Relaxed structures: R-3m TlBiS2(0001) on R-3m NaInSe2(01-12)

2 cells of TlBiS2(0001) on 1 of NaInSe2(01-12), with [11-20] along [2-1-10]; the film is strained by +2.4% and −2.9% in the plane and +0.4% along its normal. The learned potential PET-MAD placed the film on the substrate, for up to three pairs of terminations. DFT then relaxed up to 6 Å on each side of the interface, with the rest of the substrate held and the rest of the film rigid, and the same atoms of each slab alone.

The interface (6 Bi, 7 In, 7 Na, 12 S, 14 Se and 6 Tl atoms), relaxed in r2SCAN+rVV10:
52
Lattice="3.9795 0 0 0 7.27 0 0 0 60.48" pbc="T T F"
Se 0.026 5.424 7.532
Na 0.008 0.602 9.139
In 2.011 4.713 9.094
Se 3.974 3.268 10.575
Se 1.995 6.663 10.939
Na 1.991 1.908 12.378
In 0.002 5.431 12.404
Se 1.99 4.356 13.973
Se 0 0.382 14.086
Na 0 2.913 15.665
In 1.99 6.548 15.665
Se 0 5.445 17.243
Se 1.99 1.471 17.356
In 0 0.367 18.934
Na 1.99 4.003 18.934
Se 1.99 6.534 20.513
Se 0 2.56 20.625
In 1.99 1.457 22.204
Na 0 5.092 22.204
Se 0 0.353 23.782
Se 1.99 3.65 23.895
In 3.977 2.565 25.471
Na 1.989 6.111 25.484
Se 1.985 1.339 26.96
Se 0.002 4.753 27.244
In 1.975 3.352 28.725
Na 3.972 0.129 28.856
Se 3.961 2.701 30.33
Tl 1.96 5.688 31.383
S 3.95 6.979 33.144
S 1.961 3.631 33.257
Bi 1.96 1.051 34.782
Bi 3.95 4.746 34.772
S 3.95 2.252 36.295
S 1.96 6.118 36.377
Tl 3.95 0.038 38.475
Tl 1.961 3.673 38.475
S 1.957 1.228 40.589
S 3.947 4.863 40.589
Bi 3.949 2.461 42.166
Bi 1.959 6.095 42.166
S 3.949 0.059 43.744
S 1.959 3.694 43.744
Tl 1.961 1.249 45.857
Tl 3.95 4.884 45.857
S 3.947 2.632 47.996
S 1.957 6.071 47.959
Bi 1.958 3.8 49.547
Bi 3.949 0.16 49.553
S 1.959 1.309 51.092
S 3.948 5.142 51.147
Tl 1.964 6.338 53.001

The strained slab of R-3m TlBiS2(0001) alone (6 Bi, 12 S and 6 Tl atoms), relaxed in r2SCAN+rVV10:
24
Lattice="3.9795 0 0 0 7.27 0 0 0 35.84" pbc="T T F"
Tl 1.949 5.817 7.155
S 3.938 7.041 8.925
S 1.948 3.569 8.979
Bi 1.949 1.083 10.549
Bi 3.938 4.724 10.512
S 3.938 2.284 12.08
S 1.948 6.06 12.112
Tl 3.94 0.012 14.225
Tl 1.95 3.647 14.225
S 1.946 1.202 16.339
S 3.936 4.837 16.339
Bi 3.938 2.435 17.916
Bi 1.949 6.07 17.916
S 3.938 0.033 19.494
S 1.948 3.668 19.494
Tl 1.95 1.224 21.607
Tl 3.94 4.859 21.607
S 3.936 2.606 23.746
S 1.946 6.045 23.709
Bi 3.939 0.135 25.303
Bi 1.947 3.775 25.297
S 1.948 1.283 26.843
S 3.938 5.116 26.897
Tl 1.954 6.313 28.751
